Relaxed surfaces of Nb6FI13 (Cc)

Miller indices refer to the conventional cell with roughly a = 15.1 Å, b = 14.6 Å, c = 12.5 Å, beta = 90.3°. A slab's termination, or an adsorbate's site, needn't be the most stable one. Unless it was free, the lattice is the bulk crystal's, which may come from another functional.

A (010) slab (4 F, 52 I and 24 Nb atoms), relaxed in r2SCAN+rVV10:
80
Lattice="12.617 0 0 0.1908 14.9635 0 0 0 28.8792" pbc="T T F"
I 6.591 13.167 7.302
I 6.462 1.968 7.377
I 12.649 9.255 7.48
I 0.075 5.474 7.566
I 9.62 0.002 8.703
I 9.518 3.764 8.703
I 9.662 11.283 8.657
I 9.403 7.512 8.764
Nb 5.356 0.075 9.179
I 3.27 1.996 9.345
I 3.39 13.193 9.27
Nb 1.019 7.396 9.377
I 3.246 9.1 9.419
Nb 7.774 13.427 9.819
Nb 7.649 1.612 9.895
F 2.4 5.893 9.93
Nb 11.316 5.914 10.032
Nb 11.391 9.077 9.981
I 6.459 11.101 10.635
I 6.353 3.927 10.782
I 0.18 11.382 10.764
I 12.634 3.59 10.904
Nb 4.958 1.607 11.539
Nb 5.105 13.409 11.471
Nb 1.451 9.054 11.627
F 8.798 13.417 11.603
Nb 1.357 5.903 11.703
I 9.42 1.673 12.113
Nb 7.408 14.914 12.147
I 9.596 5.71 12.216
I 9.71 9.481 12.165
Nb 11.758 7.53 12.333
I 2.966 0.011 12.732
I 3.417 7.434 12.81
I 3.331 11.215 12.813
I 3.202 3.754 12.884
I 6.207 1.792 14.041
I 6.427 13.041 13.966
I 0.165 5.653 14.205
I 0.274 9.364 14.152
I 6.473 5.653 14.675
I 6.583 9.364 14.727
I 12.516 1.792 14.838
I 12.735 13.041 14.914
I 9.511 3.754 15.995
I 9.274 0.011 16.147
I 9.725 7.434 16.069
I 9.64 11.215 16.066
Nb 5.45 7.53 16.546
I 3.288 5.71 16.663
I 3.402 9.481 16.714
Nb 1.1 14.914 16.733
I 3.111 1.673 16.767
Nb 7.666 5.903 17.176
Nb 11.267 1.607 17.341
Nb 7.76 9.054 17.252
F 2.489 13.417 17.276
Nb 11.413 13.409 17.408
I 6.326 3.59 17.975
I 12.661 3.927 18.098
I 6.488 11.382 18.116
I 0.151 11.101 18.244
Nb 5.008 5.914 18.847
F 8.708 5.893 18.95
Nb 5.083 9.077 18.899
Nb 1.341 1.612 18.984
Nb 1.465 13.427 19.06
I 9.578 1.996 19.534
Nb 7.328 7.396 19.502
I 9.555 9.1 19.461
I 9.699 13.193 19.61
Nb 11.664 0.075 19.7
I 3.094 7.512 20.115
I 3.311 0.002 20.176
I 3.21 3.764 20.176
I 3.354 11.283 20.223
I 6.383 5.474 21.313
I 6.341 9.255 21.399
I 0.154 1.968 21.503
I 0.282 13.167 21.577

A (021) slab (4 F, 52 I and 24 Nb atoms), relaxed in r2SCAN+rVV10 with the first 39 atoms held:
80
Lattice="14.9647 0 0 7.3214 14.5781 0 0 0 30.4497" pbc="T T F"
Nb 14.852 3.584 12.135
Nb 16.352 13.422 12.204
I 7.335 7.193 13.712
I 11.099 7.406 13.743
I 18.553 7.417 13.728
Nb 16.432 5.194 13.824
I 16.641 11.146 13.783
I 12.931 11.192 13.786
Nb 1.497 2.06 13.915
I 3.804 3.662 13.895
Nb 13.278 5.203 13.88
I 14.877 7.514 13.891
Nb 13.295 2.057 13.951
I 10.964 3.637 13.95
I 7.255 14.319 13.993
I 7.475 0.056 14.182
I 5.509 10.638 14.199
I 18.473 14.445 14.18
I 11.018 14.452 14.163
I 9.226 10.665 14.253
Nb 14.924 3.709 15.638
Nb 5.733 8.31 15.741
Nb 8.899 8.28 15.761
F 16.413 5.188 15.886
Nb 7.362 10.595 16.334
I 1.824 1.939 16.735
I 13.071 1.879 16.738
I 13.171 5.627 16.684
I 9.149 5.706 16.808
I 5.376 5.759 16.809
I 18.366 9.095 17.111
I 11.206 9.06 17.161
I 5.529 1.797 17.424
I 9.239 1.771 17.386
F 8.85 11.546 17.493
I 20.573 12.456 17.477
I 12.778 12.631 17.529
I 16.551 12.604 17.484
Nb 7.289 7.495 17.97
I 14.814 10.97 7.324
I 12.963 14.339 7.861
I 16.806 14.367 7.966
Nb 16.279 12.027 9.501
Nb 13.31 12.071 9.484
Nb 14.849 14.315 10.05
I 16.657 9.403 10.392
I 12.811 9.466 10.355
I 10.893 12.772 10.717
I 18.689 12.657 10.791
I 16.73 5.427 11.048
I 1.744 1.684 11.142
I 12.971 5.446 11.097
F 9.023 0.657 11.2
I 5.773 1.602 11.186
I 12.943 1.702 11.192
Nb 14.765 11.182 11.649
Nb 13.186 13.511 12.206
Nb 5.71 9.816 18.514
Nb 8.87 9.765 18.535
Nb 14.689 14.503 18.468
Nb 9.003 1.581 20.144
I 3.669 3.698 20.133
I 5.404 7.525 20.083
I 9.17 7.486 20.097
I 11.291 0 20.216
Nb 5.75 1.594 20.185
I 7.401 3.852 20.168
Nb 16.314 12.981 20.238
I 14.731 10.678 20.34
Nb 13.112 12.983 20.274
I 10.797 14.566 20.283
I 11.048 3.649 20.36
I 10.971 10.795 20.506
I 18.502 10.789 20.488
I 7.31 10.946 20.515
Nb 7.424 0.055 21.952
F 8.89 1.539 22.186
I 5.689 1.988 22.994
I 12.906 12.804 23.06
I 16.66 12.911 23.058

A (111) slab (4 F, 52 I and 24 Nb atoms), relaxed in r2SCAN+rVV10 with the first 33 atoms held:
80
Lattice="10.4568 0 0 -0.3663 16.4562 0 0 0 31.7003" pbc="T T F"
Nb 1.277 14.873 12.312
Nb 3.768 1.177 12.706
I 2.683 12.456 12.743
Nb 7.232 10.194 13.005
Nb 4.038 14.883 12.988
I 6.385 0.432 13.345
I 1.021 8.891 13.34
I 6.411 4.585 13.581
I 6.527 13.143 13.663
Nb 6.1 7.374 13.823
Nb 8.846 8.065 14.007
I 10.101 5.548 14.319
I 10.396 1.603 14.629
I 4.985 9.831 14.629
I 0.001 14.196 14.748
Nb 1.795 16.33 14.692
I 8.809 10.578 15.29
I 3.748 2.075 15.387
I 3.661 6.375 15.404
I 3.778 14.64 15.764
I 7.384 7.264 16.296
I 1.095 8.194 17.318
I 1.435 4.254 17.627
I 1.532 0.065 17.694
F 8.006 15.459 17.747
I 6.624 12.376 17.783
I 5.231 4.782 18.433
Nb 2.98 6.439 18.401
I -0.095 13.066 18.5
I 5.724 0.839 18.725
F 4.215 8.056 18.733
Nb 6.573 14.809 19.158
Nb 9.268 15.485 19.378
I 4.259 0.063 7.644
I 1.318 1.454 9.304
I 1.156 9.724 9.49
I 1.383 14.02 9.587
I 6.907 5.663 9.745
F 8.243 8.752 9.765
Nb 2.912 16.208 10.309
I 0.153 6.351 10.486
I 5.143 14.544 10.45
I 5.595 10.567 10.721
F 4.463 1.376 10.757
Nb 6.823 8.085 11.158
Nb 9.566 8.789 11.329
I 9.042 3.006 11.383
I 9.18 11.544 11.519
I 9.142 15.696 11.56
I 4.195 7.27 11.768
Nb 0.991 1.197 12.064
Nb 8.401 5.948 12.146
I 2.464 3.612 12.215
I 8.798 9.724 19.448
I 9.28 1.793 19.543
I 9.255 5.959 19.613
I 3.909 13.962 19.801
Nb 0.762 7.904 20.09
I 2.221 10.336 20.213
Nb 8.135 12.658 20.161
Nb 1.397 5.125 20.323
Nb 3.53 7.91 20.713
I 2.805 2.718 20.767
Nb 7.315 0.438 21.024
Nb 4.158 5.147 21.005
I 6.142 7.157 21.347
I 0.752 15.626 21.397
I 6.074 11.3 21.59
I 6.59 3.378 21.717
Nb 5.902 14.096 21.751
Nb 8.552 14.774 22.001
I 9.84 12.26 22.356
Nb 1.954 6.596 22.59
I 4.644 16.441 22.636
I 10.182 8.294 22.712
I 0.152 4.476 22.846
I 8.825 0.815 23.368
I 3.466 8.793 23.457
I 3.87 4.976 23.837
I 7.014 13.883 24.31

A (11-1) slab (4 F, 52 I and 24 Nb atoms), relaxed in r2SCAN+rVV10 with the first 26 atoms held:
80
Lattice="10.4568 0 0 0.136 16.3128 0 0 0 30.2449" pbc="T T F"
I 1.347 13.293 12.137
I 1.532 4.786 12.304
Nb 1.005 10.514 12.365
Nb 3.768 9.894 12.47
I 10.396 8.084 13.246
I 5.236 16.24 13.246
Nb 7.347 1.59 13.301
I 5.724 3.917 13.256
I 3.748 7.427 13.851
I 9.048 11.525 14.03
I 9.06 15.73 14.102
I 9.293 3.328 14.343
I 2.475 10.832 14.77
I 2.798 2.268 15.475
I 6.411 9.667 15.981
I 6.642 1.491 16.32
I 6.876 13.614 16.333
I 1.435 5.63 16.408
I 5.231 4.937 17.077
I 10.101 9.121 17.064
Nb 8.388 11.324 17.064
I 0.156 13.038 17.144
I 0.116 0.621 17.556
Nb 1.392 3.141 17.77
Nb 4.153 2.478 17.904
I 4.029 16.019 18.182
I 3.04 8.888 7.384
I 6.576 0.073 7.852
I 7.137 3.975 8.22
I 6.744 8.135 8.187
I 1.697 12.268 8.309
I 10.366 15.781 8.924
I 0.302 3.283 9.028
I 5.478 11.552 8.989
Nb 8.48 1.645 9.131
I 0.343 7.256 9.472
Nb 1.644 9.769 9.683
Nb 4.431 9.085 9.807
I 3.952 14.867 9.981
I 4.134 6.324 10.116
I 4.334 2.291 10.172
I 9.503 10.626 10.362
Nb 3.24 11.893 10.609
Nb 6.236 0.294 10.689
Nb 6.934 3.105 10.897
I 7.629 14.133 11.013
F 8.4 4.554 11.296
Nb 9.009 0.16 11.414
Nb 9.637 2.933 11.609
Nb 2.156 7.705 11.551
I 6.38 9.132 11.868
I 1.151 1.017 12.103
F 4.466 11.881 12.266
I 3.681 8.237 18.102
I 4.193 11.952 18.291
I 9.247 4.009 18.412
Nb 2.975 5.276 18.697
Nb 6.116 9.961 18.767
Nb 6.803 12.765 18.971
I 7.365 7.49 19.115
F 8.26 14.224 19.37
Nb 8.885 9.822 19.489
Nb 1.897 1.085 19.646
Nb 9.509 12.607 19.679
I 6.122 2.526 19.952
I 1.09 6.686 20.19
I 1.02 10.695 20.198
F 4.206 5.256 20.345
Nb 0.707 3.916 20.441
I 1.371 14.46 20.409
Nb 3.501 3.272 20.553
Nb 7.286 11.263 21.246
I 10.143 1.48 21.325
I 4.999 9.68 21.397
I 5.61 13.553 21.411
I 3.474 0.799 21.945
I 8.902 4.89 22.107
I 8.716 9.072 22.241
I 9.167 12.925 22.477
I 2.208 4.224 22.843

A (010) slab with CO added as an adsorbate (1 C, 4 F, 52 I, 24 Nb and 1 O atoms), relaxed in r2SCAN+rVV10 with the first 40 atoms held:
82
Lattice="12.617 0 0 0.1908 14.9635 0 0 0 28.8792" pbc="T T F"
I 6.462 1.968 6.127
I 6.591 13.167 6.052
I 12.649 9.255 6.23
I 0.075 5.474 6.316
I 9.662 11.283 7.407
I 9.62 0.002 7.453
I 9.518 3.764 7.453
I 9.403 7.512 7.514
Nb 5.356 0.075 7.929
I 3.39 13.193 8.02
I 3.27 1.996 8.095
Nb 1.019 7.396 8.127
I 3.246 9.1 8.169
Nb 7.649 1.612 8.645
Nb 7.774 13.427 8.569
F 2.4 5.893 8.68
Nb 11.391 9.077 8.731
Nb 11.316 5.914 8.782
I 6.459 11.101 9.385
I 6.353 3.927 9.532
I 0.18 11.382 9.514
I 12.634 3.59 9.654
Nb 5.105 13.409 10.221
Nb 4.958 1.607 10.289
Nb 1.451 9.054 10.377
F 8.798 13.417 10.353
Nb 1.357 5.903 10.453
I 9.42 1.673 10.863
I 9.71 9.481 10.915
Nb 7.408 14.914 10.897
I 9.596 5.71 10.966
Nb 11.758 7.53 11.083
I 2.966 0.011 11.482
I 3.202 3.754 11.634
I 3.417 7.434 11.56
I 3.331 11.215 11.563
I 6.427 13.041 12.716
I 6.207 1.792 12.791
I 0.274 9.364 12.902
I 0.165 5.653 12.955
I 6.483 5.634 13.418
I 6.587 9.366 13.447
I 12.494 1.797 13.558
I 12.71 13.05 13.618
I 9.486 3.752 14.737
I 9.703 7.421 14.807
I 9.619 11.208 14.779
I 9.255 0.007 14.86
Nb 5.389 7.528 15.199
I 3.262 5.698 15.4
Nb 1.08 14.915 15.444
I 3.09 1.674 15.483
I 3.395 9.491 15.461
Nb 7.638 5.932 15.964
Nb 7.725 9.015 15.995
F 2.472 13.418 15.983
Nb 11.242 1.604 16.057
Nb 11.395 13.405 16.115
I 6.303 3.595 16.708
I 12.63 3.921 16.82
I 0.146 11.1 16.94
I 6.482 11.357 16.853
Nb 5.018 5.94 17.561
Nb 5.125 9.03 17.631
Nb 1.319 1.608 17.699
F 8.74 5.843 17.695
Nb 1.452 13.424 17.77
I 9.578 9.195 18.105
I 9.555 1.981 18.254
I 9.68 13.188 18.318
Nb 11.648 0.066 18.411
Nb 7.452 7.358 18.415
I 3.101 7.517 18.843
I 3.295 0 18.888
I 3.158 3.771 18.882
I 3.346 11.272 18.939
I 6.233 5.396 20.051
I 0.131 1.953 20.222
C 8.723 7.15 20.189
I 6.313 9.289 20.167
I 0.265 13.151 20.283
O 9.389 7.03 21.099

A (010) slab with CO added as an adsorbate (1 C, 4 F, 52 I, 24 Nb and 1 O atoms), relaxed in r2SCAN+rVV10 with the first 40 atoms held:
82
Lattice="12.617 0 0 0.1908 14.9635 0 0 0 28.8792" pbc="T T F"
I 6.462 1.968 6.127
I 6.591 13.167 6.052
I 12.649 9.255 6.23
I 0.075 5.474 6.316
I 9.662 11.283 7.407
I 9.62 0.002 7.453
I 9.518 3.764 7.453
I 9.403 7.512 7.514
Nb 5.356 0.075 7.929
I 3.39 13.193 8.02
I 3.27 1.996 8.095
Nb 1.019 7.396 8.127
I 3.246 9.1 8.169
Nb 7.649 1.612 8.645
Nb 7.774 13.427 8.569
F 2.4 5.893 8.68
Nb 11.391 9.077 8.731
Nb 11.316 5.914 8.782
I 6.459 11.101 9.385
I 6.353 3.927 9.532
I 0.18 11.382 9.514
I 12.634 3.59 9.654
Nb 5.105 13.409 10.221
Nb 4.958 1.607 10.289
Nb 1.451 9.054 10.377
F 8.798 13.417 10.353
Nb 1.357 5.903 10.453
I 9.42 1.673 10.863
I 9.71 9.481 10.915
Nb 7.408 14.914 10.897
I 9.596 5.71 10.966
Nb 11.758 7.53 11.083
I 2.966 0.011 11.482
I 3.202 3.754 11.634
I 3.417 7.434 11.56
I 3.331 11.215 11.563
I 6.427 13.041 12.716
I 6.207 1.792 12.791
I 0.274 9.364 12.902
I 0.165 5.653 12.955
I 6.489 5.653 13.4
I 6.579 9.363 13.456
I 12.518 1.805 13.572
I 12.688 13.032 13.643
I 9.546 3.762 14.75
I 9.73 7.448 14.799
I 9.622 11.238 14.814
I 9.287 0.033 14.917
Nb 5.453 7.522 15.273
I 3.3 5.692 15.388
I 3.391 9.459 15.44
Nb 1.167 14.896 15.379
I 3.137 1.673 15.519
Nb 7.677 5.905 15.902
Nb 7.756 9.057 15.981
F 2.491 13.398 15.999
Nb 11.317 1.565 16.119
Nb 11.437 13.462 16.187
I 6.34 3.588 16.693
I 6.465 11.377 16.836
I 0.07 3.902 16.852
I 12.747 11.118 16.98
Nb 5.016 5.905 17.573
Nb 5.074 9.067 17.624
Nb 1.312 1.557 17.716
F 8.714 5.896 17.679
Nb 1.429 13.455 17.772
I 9.564 2.075 18.24
Nb 7.327 7.395 18.229
I 9.551 9.101 18.191
I 9.65 13.139 18.309
Nb 11.536 0.079 18.681
I 3.094 7.491 18.843
I 3.249 3.729 18.895
I 3.343 11.271 18.928
I 3.493 14.941 18.903
I 6.393 5.471 20.041
I 6.335 9.255 20.123
I 0.255 2.022 20.269
I 0.359 13.084 20.332
C 10.407 0.137 20.529
O 9.813 0.168 21.497

A (010) slab with CO added as an adsorbate (1 C, 4 F, 52 I, 24 Nb and 1 O atoms), relaxed in r2SCAN+rVV10 with the first 40 atoms held:
82
Lattice="12.617 0 0 0.1908 14.9635 0 0 0 28.8792" pbc="T T F"
I 6.462 1.968 6.127
I 6.591 13.167 6.052
I 12.649 9.255 6.23
I 0.075 5.474 6.316
I 9.662 11.283 7.407
I 9.62 0.002 7.453
I 9.518 3.764 7.453
I 9.403 7.512 7.514
Nb 5.356 0.075 7.929
I 3.39 13.193 8.02
I 3.27 1.996 8.095
Nb 1.019 7.396 8.127
I 3.246 9.1 8.169
Nb 7.649 1.612 8.645
Nb 7.774 13.427 8.569
F 2.4 5.893 8.68
Nb 11.391 9.077 8.731
Nb 11.316 5.914 8.782
I 6.459 11.101 9.385
I 6.353 3.927 9.532
I 0.18 11.382 9.514
I 12.634 3.59 9.654
Nb 5.105 13.409 10.221
Nb 4.958 1.607 10.289
Nb 1.451 9.054 10.377
F 8.798 13.417 10.353
Nb 1.357 5.903 10.453
I 9.42 1.673 10.863
I 9.71 9.481 10.915
Nb 7.408 14.914 10.897
I 9.596 5.71 10.966
Nb 11.758 7.53 11.083
I 2.966 0.011 11.482
I 3.202 3.754 11.634
I 3.417 7.434 11.56
I 3.331 11.215 11.563
I 6.427 13.041 12.716
I 6.207 1.792 12.791
I 0.274 9.364 12.902
I 0.165 5.653 12.955
I 6.478 5.654 13.423
I 6.578 9.364 13.477
I 12.52 1.789 13.581
I 12.728 13.04 13.654
I 9.518 3.759 14.745
I 9.726 7.44 14.823
I 9.629 11.22 14.814
I 9.274 0.015 14.889
Nb 5.45 7.527 15.297
I 3.295 5.699 15.41
I 3.118 1.659 15.511
I 3.394 9.47 15.463
Nb 1.1 14.908 15.475
Nb 7.667 5.905 15.926
Nb 7.756 9.058 16.002
F 2.484 13.405 16.019
Nb 11.27 1.605 16.082
Nb 11.408 13.408 16.15
I 6.333 3.588 16.726
I 0.057 3.92 16.832
I 6.475 11.383 16.864
I 0.141 11.097 16.986
Nb 5.01 5.91 17.597
Nb 5.076 9.073 17.648
Nb 1.345 1.604 17.726
F 8.711 5.897 17.7
Nb 1.46 13.419 17.804
I 9.545 9.112 18.21
I 9.583 1.999 18.275
Nb 7.326 7.399 18.252
Nb 11.664 0.074 18.441
I 9.693 13.198 18.352
I 3.216 3.754 18.923
I 3.09 7.501 18.864
I 3.5 14.953 18.921
I 3.339 11.271 18.971
O 11.152 5.893 19.697
I 6.387 5.476 20.062
I 6.335 9.256 20.148
I 0.155 1.966 20.244
C 10.495 5.19 20.284
I 0.275 13.165 20.32

A (010) slab (4 F, 52 I and 24 Nb atoms), relaxed in r2SCAN+rVV10 with the first 40 atoms held:
80
Lattice="12.617 0 0 0.1908 14.9635 0 0 0 28.8792" pbc="T T F"
I 6.462 1.968 6.127
I 6.591 13.167 6.052
I 12.649 9.255 6.23
I 0.075 5.474 6.316
I 9.662 11.283 7.407
I 9.62 0.002 7.453
I 9.518 3.764 7.453
I 9.403 7.512 7.514
Nb 5.356 0.075 7.929
I 3.39 13.193 8.02
I 3.27 1.996 8.095
Nb 1.019 7.396 8.127
I 3.246 9.1 8.169
Nb 7.649 1.612 8.645
Nb 7.774 13.427 8.569
F 2.4 5.893 8.68
Nb 11.391 9.077 8.731
Nb 11.316 5.914 8.782
I 6.459 11.101 9.385
I 6.353 3.927 9.532
I 0.18 11.382 9.514
I 12.634 3.59 9.654
Nb 5.105 13.409 10.221
Nb 4.958 1.607 10.289
Nb 1.451 9.054 10.377
F 8.798 13.417 10.353
Nb 1.357 5.903 10.453
I 9.42 1.673 10.863
I 9.71 9.481 10.915
Nb 7.408 14.914 10.897
I 9.596 5.71 10.966
Nb 11.758 7.53 11.083
I 2.966 0.011 11.482
I 3.202 3.754 11.634
I 3.417 7.434 11.56
I 3.331 11.215 11.563
I 6.427 13.041 12.716
I 6.207 1.792 12.791
I 0.274 9.364 12.902
I 0.165 5.653 12.955
I 6.481 5.651 13.408
I 6.586 9.36 13.459
I 12.519 1.793 13.564
I 12.729 13.046 13.63
I 9.519 3.756 14.729
I 9.731 7.437 14.804
I 9.636 11.218 14.794
I 9.278 0.014 14.871
Nb 5.456 7.526 15.28
I 3.298 5.701 15.396
I 3.405 9.472 15.444
I 3.117 1.667 15.488
Nb 1.104 14.911 15.452
Nb 7.672 5.902 15.909
Nb 7.763 9.055 15.984
F 2.492 13.41 15.993
Nb 11.273 1.605 16.067
Nb 11.415 13.407 16.128
I 6.337 3.587 16.71
I 0.056 3.921 16.826
I 6.485 11.381 16.845
I 0.152 11.096 16.956
Nb 5.015 5.91 17.58
Nb 5.084 9.073 17.63
Nb 1.35 1.604 17.707
F 8.715 5.895 17.684
Nb 1.469 13.419 17.777
Nb 7.333 7.397 18.235
I 9.556 9.107 18.192
I 9.589 1.992 18.262
I 9.702 13.191 18.331
Nb 11.673 0.069 18.421
I 3.098 7.504 18.846
I 3.222 3.753 18.904
I 3.35 11.272 18.947
I 3.512 14.952 18.891
I 6.389 5.477 20.048
I 6.343 9.257 20.13
I 0.166 1.956 20.227
I 0.286 13.155 20.294

A (010) slab (4 F, 52 I and 24 Nb atoms), relaxed in HSE06+D4 with the first 40 atoms held:
80
Lattice="12.617 0 0 0.1908 14.9635 0 0 0 28.8792" pbc="T T F"
I 6.462 1.968 6.127
I 6.591 13.167 6.052
I 12.649 9.255 6.23
I 0.075 5.474 6.316
I 9.662 11.283 7.407
I 9.62 0.002 7.453
I 9.518 3.764 7.453
I 9.403 7.512 7.514
Nb 5.356 0.075 7.929
I 3.39 13.193 8.02
I 3.27 1.996 8.095
Nb 1.019 7.396 8.127
I 3.246 9.1 8.169
Nb 7.649 1.612 8.645
Nb 7.774 13.427 8.569
F 2.4 5.893 8.68
Nb 11.391 9.077 8.731
Nb 11.316 5.914 8.782
I 6.459 11.101 9.385
I 6.353 3.927 9.532
I 0.18 11.382 9.514
I 12.634 3.59 9.654
Nb 5.105 13.409 10.221
Nb 4.958 1.607 10.289
Nb 1.451 9.054 10.377
F 8.798 13.417 10.353
Nb 1.357 5.903 10.453
I 9.42 1.673 10.863
I 9.71 9.481 10.915
Nb 7.408 14.914 10.897
I 9.596 5.71 10.966
Nb 11.758 7.53 11.083
I 2.966 0.011 11.482
I 3.202 3.754 11.634
I 3.417 7.434 11.56
I 3.331 11.215 11.563
I 6.427 13.041 12.716
I 6.207 1.792 12.791
I 0.274 9.364 12.902
I 0.165 5.653 12.955
I 6.514 5.657 13.417
I 6.605 9.346 13.449
I 12.478 1.793 13.548
I 12.655 13.067 13.598
I 9.519 3.763 14.76
I 9.708 7.443 14.815
I 9.616 11.221 14.812
I 9.279 0.024 14.876
Nb 5.46 7.522 15.233
I 3.326 5.709 15.337
I 3.069 1.679 15.425
I 3.428 9.451 15.382
Nb 1.084 14.913 15.387
Nb 7.667 5.92 15.914
F 2.468 13.421 15.9
Nb 11.274 1.592 16.042
Nb 7.741 9.042 15.967
Nb 11.409 13.424 16.099
I 6.331 3.618 16.685
I 12.665 3.891 16.785
I 6.47 11.354 16.802
I 12.755 11.123 16.898
Nb 5.007 5.928 17.517
Nb 1.339 1.588 17.634
Nb 5.073 9.062 17.566
F 8.685 5.912 17.692
Nb 1.462 13.432 17.685
I 9.619 1.978 18.231
Nb 7.305 7.406 18.212
I 9.495 9.133 18.168
I 9.726 13.205 18.294
Nb 11.679 0.065 18.377
I 3.083 7.508 18.746
I 3.206 3.753 18.787
I 3.338 11.274 18.826
I 3.494 14.95 18.795
I 6.302 5.511 19.993
I 0.197 1.933 20.149
I 6.284 9.26 20.061
I 0.317 13.158 20.196

A (010) slab with CO added as an adsorbate (1 C, 4 F, 52 I, 24 Nb and 1 O atoms), relaxed in HSE06+D4 with the first 40 atoms held:
82
Lattice="12.617 0 0 0.1908 14.9635 0 0 0 28.8792" pbc="T T F"
I 6.462 1.968 6.127
I 6.591 13.167 6.052
I 12.649 9.255 6.23
I 0.075 5.474 6.316
I 9.662 11.283 7.407
I 9.62 0.002 7.453
I 9.518 3.764 7.453
I 9.403 7.512 7.514
Nb 5.356 0.075 7.929
I 3.39 13.193 8.02
I 3.27 1.996 8.095
Nb 1.019 7.396 8.127
I 3.246 9.1 8.169
Nb 7.649 1.612 8.645
Nb 7.774 13.427 8.569
F 2.4 5.893 8.68
Nb 11.391 9.077 8.731
Nb 11.316 5.914 8.782
I 6.459 11.101 9.385
I 6.353 3.927 9.532
I 0.18 11.382 9.514
I 12.634 3.59 9.654
Nb 5.105 13.409 10.221
Nb 4.958 1.607 10.289
Nb 1.451 9.054 10.377
F 8.798 13.417 10.353
Nb 1.357 5.903 10.453
I 9.42 1.673 10.863
I 9.71 9.481 10.915
Nb 7.408 14.914 10.897
I 9.596 5.71 10.966
Nb 11.758 7.53 11.083
I 2.966 0.011 11.482
I 3.202 3.754 11.634
I 3.417 7.434 11.56
I 3.331 11.215 11.563
I 6.427 13.041 12.716
I 6.207 1.792 12.791
I 0.274 9.364 12.902
I 0.165 5.653 12.955
I 6.521 5.649 13.379
I 6.614 9.342 13.41
I 12.463 1.812 13.505
I 12.615 13.062 13.553
I 9.53 3.761 14.738
I 9.716 7.441 14.78
I 9.615 11.229 14.782
I 9.286 0.034 14.873
Nb 5.46 7.519 15.187
I 3.326 5.707 15.305
I 3.43 9.448 15.343
Nb 1.143 14.906 15.261
I 3.078 1.705 15.4
F 2.476 13.42 15.844
Nb 7.671 5.921 15.878
Nb 7.747 9.038 15.929
Nb 11.313 1.552 16.044
Nb 11.441 13.474 16.099
I 6.332 3.619 16.643
I 0.053 3.873 16.764
I 6.471 11.347 16.756
I 12.751 11.145 16.863
Nb 5.014 5.928 17.479
Nb 5.081 9.055 17.522
Nb 1.302 1.545 17.589
Nb 1.436 13.47 17.622
F 8.694 5.907 17.657
I 9.506 9.123 18.133
I 9.594 2.043 18.168
Nb 7.314 7.402 18.182
I 9.693 13.139 18.221
Nb 11.565 0.067 18.568
I 3.224 3.74 18.749
I 3.092 7.507 18.712
I 3.488 14.948 18.742
I 3.348 11.283 18.761
I 6.31 5.505 19.958
I 6.287 9.264 20.021
I 0.286 1.99 20.135
I 0.405 13.087 20.175
C 10.462 0.109 20.439
O 9.889 0.131 21.411

A (010) slab with CO added as an adsorbate (1 C, 4 F, 52 I, 24 Nb and 1 O atoms), relaxed in HSE06+D4 with the first 40 atoms held:
82
Lattice="12.617 0 0 0.1908 14.9635 0 0 0 28.8792" pbc="T T F"
I 6.462 1.968 6.127
I 6.591 13.167 6.052
I 12.649 9.255 6.23
I 0.075 5.474 6.316
I 9.662 11.283 7.407
I 9.62 0.002 7.453
I 9.518 3.764 7.453
I 9.403 7.512 7.514
Nb 5.356 0.075 7.929
I 3.39 13.193 8.02
I 3.27 1.996 8.095
Nb 1.019 7.396 8.127
I 3.246 9.1 8.169
Nb 7.649 1.612 8.645
Nb 7.774 13.427 8.569
F 2.4 5.893 8.68
Nb 11.391 9.077 8.731
Nb 11.316 5.914 8.782
I 6.459 11.101 9.385
I 6.353 3.927 9.532
I 0.18 11.382 9.514
I 12.634 3.59 9.654
Nb 5.105 13.409 10.221
Nb 4.958 1.607 10.289
Nb 1.451 9.054 10.377
F 8.798 13.417 10.353
Nb 1.357 5.903 10.453
I 9.42 1.673 10.863
I 9.71 9.481 10.915
Nb 7.408 14.914 10.897
I 9.596 5.71 10.966
Nb 11.758 7.53 11.083
I 2.966 0.011 11.482
I 3.202 3.754 11.634
I 3.417 7.434 11.56
I 3.331 11.215 11.563
I 6.427 13.041 12.716
I 6.207 1.792 12.791
I 0.274 9.364 12.902
I 0.165 5.653 12.955
I 6.521 5.636 13.394
I 6.616 9.348 13.406
I 12.446 1.804 13.505
I 12.629 13.078 13.54
I 9.488 3.761 14.741
I 9.254 0.019 14.836
I 9.689 7.427 14.794
I 9.603 11.213 14.761
Nb 5.404 7.522 15.128
I 3.295 5.702 15.317
Nb 1.066 14.917 15.33
I 3.041 1.695 15.378
I 3.422 9.468 15.364
F 2.454 13.427 15.84
Nb 7.637 5.947 15.934
Nb 7.712 9.005 15.946
Nb 11.248 1.588 16.001
Nb 11.396 13.423 16.048
I 6.304 3.627 16.66
I 12.631 3.887 16.749
I 12.754 11.125 16.836
I 6.47 11.331 16.772
Nb 5.014 5.958 17.472
Nb 5.115 9.021 17.532
Nb 1.313 1.586 17.587
Nb 1.453 13.435 17.63
F 8.714 5.863 17.673
I 9.519 9.214 18.06
I 9.595 1.963 18.198
I 9.714 13.193 18.248
Nb 11.664 0.056 18.334
Nb 7.416 7.375 18.35
I 3.153 3.765 18.746
I 3.091 7.522 18.714
I 3.483 14.955 18.735
I 3.336 11.273 18.778
I 6.167 5.443 19.967
I 0.18 1.92 20.11
I 6.256 9.298 20.06
I 0.315 13.144 20.144
C 8.662 7.181 20.154
O 9.306 7.071 21.071
